Relaxed structures: P21/c MoO2(010) on P4/mmm TiAl(110)

3 cells of MoO2(010) on 5 of TiAl(110), with [001] along [1-1-1]; the film is strained by +1.0% and −1.4% in the plane and +0.2% along its normal. The learned potential PET-MAD placed the film on the substrate, for up to three pairs of terminations. DFT then relaxed up to 6 Å on each side of the interface, with the rest of the substrate held and the rest of the film rigid, and the same atoms of each slab alone.

The interface (30 Al, 30 Mo, 60 O and 30 Ti atoms), relaxed in r2SCAN+rVV10:
150
Lattice="3.9686 4.0613 0 -11.9057 8.1226 0 0 0 38.4" pbc="T T F"
Al -0.003 2.028 7.536
Ti -1.988 4.061 7.535
Ti 1.981 4.061 7.535
Al -7.94 6.089 7.536
Al -3.971 6.089 7.536
Al -0.003 6.089 7.536
Ti -9.925 8.122 7.535
Ti -5.956 8.122 7.535
Ti -1.988 8.122 7.535
Al -7.94 10.15 7.536
Al -1.985 2.029 9.468
Al 1.984 2.029 9.468
Ti -3.968 4.059 9.504
Ti 0.001 4.059 9.504
Al -5.953 6.091 9.468
Al -1.984 6.091 9.468
Ti -7.936 8.121 9.504
Ti -3.968 8.121 9.504
Al -5.953 10.152 9.468
Ti -7.936 12.182 9.504
Al -0.001 2.03 11.469
Ti -1.985 4.061 11.473
Ti 1.984 4.061 11.473
Al -7.938 6.091 11.469
Al -3.97 6.091 11.469
Al -0.001 6.091 11.469
Ti -9.922 8.122 11.473
Ti -5.953 8.122 11.473
Ti -1.985 8.122 11.473
Al -7.938 10.152 11.469
Al 1.939 1.991 13.436
Al -5.932 6.127 13.437
Ti -7.947 8.121 13.411
Ti -3.938 8.15 13.427
Al -5.947 10.18 13.441
Ti -7.966 12.137 13.408
Al -2.01 2.018 13.496
Ti -3.926 4.088 13.455
Ti -0.031 4.072 13.454
Al -1.949 6.119 13.515
Al -7.97 10.108 15.246
Al -0.049 1.936 15.335
Ti -5.839 8.145 15.346
Ti 1.851 3.96 15.427
Ti -5.942 4.233 15.426
Al -3.897 6.139 15.432
Al 0.043 6.125 15.546
Al -7.93 6.215 15.475
Ti -9.985 8.117 15.532
Ti -1.925 4.059 15.556
Al -1.978 6.456 17.292
Al -1.697 1.825 17.385
Al -5.979 6.192 17.403
Ti -7.614 8.457 17.377
Ti -8.242 11.511 17.447
Ti -4.024 8.258 17.483
Ti -3.771 4.163 17.574
Al 1.111 1.926 17.849
Al -5.706 10.57 18.082
Ti -0.325 4.643 18.409
O -3.514 6.767 18.684
O -8.858 7.995 18.847
O 2.481 2.696 18.888
O -4.319 9.555 18.894
O -2.506 4.212 19.024
O 1.458 5.426 18.965
Mo 3.263 4.522 19.772
Mo -7.193 7.287 19.801
Mo -7.945 9.624 19.803
Mo -2 6.056 19.902
Mo -2.676 8.405 19.862
Mo -1.383 2.784 19.972
O -0.565 4.655 20.583
O -7.277 11.375 20.735
O 0.133 1.981 20.824
O -5.91 5.996 20.77
O -1.169 7.552 20.828
O -6.446 8.814 20.811
O -8.452 6.771 21.23
O 2.108 4.002 21.272
O -3.153 5.407 21.309
O -3.982 8.021 21.302
O -9.302 9.354 21.336
O -2.683 2.643 21.425
Mo -9.974 7.6 22.195
Mo 1.376 2.511 22.314
Mo -3.936 3.925 22.35
Mo 0.638 4.884 22.255
Mo -4.659 6.285 22.259
Mo -5.241 9.323 22.297
O 0.68 0.779 23.215
O -0.651 6.208 23.19
O -5.924 7.597 23.222
O -0.13 3.371 23.298
O -5.418 4.765 23.331
O -6.729 10.151 23.312
O 1.845 5.397 23.677
O -3.427 6.782 23.674
O -8.721 8.12 23.663
O 2.658 2.829 23.773
O -2.627 4.19 23.797
O -7.909 5.547 23.764
Mo -0.621 0.52 24.665
Mo -1.376 2.872 24.74
Mo -1.943 5.935 24.665
Mo -7.235 7.289 24.665
Mo -2.698 8.287 24.74
Mo -7.99 9.641 24.74
O -0.721 4.611 25.689
O -6.013 5.964 25.689
O -7.336 11.379 25.689
O 0.077 2.026 25.78
O -1.246 7.441 25.78
O -6.537 8.794 25.78
O 2.08 4.068 26.101
O -3.212 5.422 26.101
O -8.503 6.776 26.101
O -2.698 2.572 26.206
O -4.021 7.987 26.206
O -9.312 9.341 26.206
Mo 1.335 2.543 27.149
Mo -3.956 3.897 27.149
Mo 0.617 4.904 27.089
Mo -4.674 6.258 27.089
Mo -9.966 7.612 27.089
Mo -5.279 9.312 27.149
O 0.698 0.819 28.159
O -0.103 3.38 28.235
O -5.394 4.734 28.235
O -0.625 6.234 28.159
O -5.916 7.588 28.159
O -6.717 10.149 28.235
O 1.836 5.402 28.635
O -3.456 6.756 28.635
O -8.747 8.109 28.635
O 2.591 2.818 28.704
O -2.701 4.172 28.704
O -7.992 5.526 28.704
Mo -0.579 0.444 29.469
Mo -1.902 5.859 29.469
Mo -7.194 7.213 29.469
Mo -1.319 2.922 29.572
Mo -2.642 8.337 29.572
Mo -7.934 9.691 29.572
O -1.092 4.539 30.608
O -6.384 5.893 30.608
O -7.706 11.308 30.608
O -0.849 1.663 30.915
O -2.171 7.078 30.915
O -7.463 8.432 30.915

The strained slab of P21/c MoO2(010) alone (30 Mo and 60 O atoms), relaxed in r2SCAN+rVV10:
90
Lattice="3.9686 4.0613 0 -11.9057 8.1226 0 0 0 25.6" pbc="T T F"
O -1.282 1.694 6.723
O -2.614 7.108 6.726
O -7.903 8.465 6.724
O -2 4.335 6.756
O -7.292 5.688 6.755
O -8.626 11.101 6.76
Mo -0.575 0.414 7.99
Mo -1.897 5.827 7.991
Mo -7.188 7.181 7.99
Mo -1.344 3.063 8.059
Mo -2.669 8.477 8.06
Mo -7.961 9.826 8.06
O 0.24 2.113 8.736
O -5.052 3.465 8.735
O -0.4 4.702 8.671
O -5.694 6.056 8.673
O -6.374 8.878 8.736
O -7.019 11.469 8.672
O 2.198 4.098 9.329
O -3.095 5.451 9.328
O -8.387 6.804 9.327
O -2.613 2.673 9.385
O -3.935 8.089 9.387
O -9.226 9.441 9.387
Mo 1.374 2.592 10.414
Mo -3.918 3.945 10.413
Mo 0.69 4.939 10.365
Mo -4.602 6.292 10.365
Mo -9.894 7.646 10.364
Mo -5.241 9.36 10.414
O 0.695 0.844 11.264
O -0.629 6.259 11.263
O -5.919 7.612 11.264
O -0.113 3.421 11.378
O -5.404 4.775 11.378
O -6.727 10.189 11.378
O 2.687 2.878 11.843
O -2.604 4.232 11.842
O 1.885 5.459 11.761
O -7.896 5.586 11.842
O -3.406 6.812 11.76
O -8.698 8.166 11.761
Mo -0.597 0.563 12.763
Mo -1.352 2.915 12.838
Mo -1.92 5.978 12.763
Mo -7.212 7.332 12.763
Mo -2.675 8.33 12.838
Mo -7.966 9.684 12.838
O -0.698 4.653 13.787
O -5.989 6.007 13.787
O -7.312 11.422 13.787
O 0.1 2.068 13.877
O -1.223 7.483 13.877
O -6.514 8.837 13.877
O 2.103 4.111 14.198
O -3.188 5.465 14.198
O -8.48 6.819 14.198
O -2.675 2.615 14.304
O -3.997 8.03 14.304
O -9.289 9.383 14.304
Mo 1.358 2.586 15.247
Mo -3.933 3.94 15.247
Mo 0.64 4.947 15.187
Mo -4.651 6.301 15.187
Mo -9.942 7.655 15.187
Mo -5.256 9.355 15.247
O 0.722 0.861 16.257
O -0.079 3.423 16.333
O -5.371 4.777 16.333
O -0.601 6.277 16.257
O -5.893 7.63 16.257
O -6.694 10.192 16.333
O 1.859 5.445 16.732
O -3.432 6.798 16.732
O -8.724 8.152 16.732
O 2.614 2.861 16.802
O -2.677 4.215 16.802
O -7.969 5.569 16.802
Mo -0.556 0.487 17.567
Mo -1.879 5.902 17.567
Mo -7.17 7.255 17.567
Mo -1.296 2.965 17.669
Mo -2.619 8.38 17.669
Mo -7.91 9.734 17.669
O -1.069 4.582 18.706
O -6.36 5.935 18.706
O -7.683 11.35 18.706
O -0.825 1.706 19.013
O -2.148 7.121 19.013
O -7.439 8.475 19.013
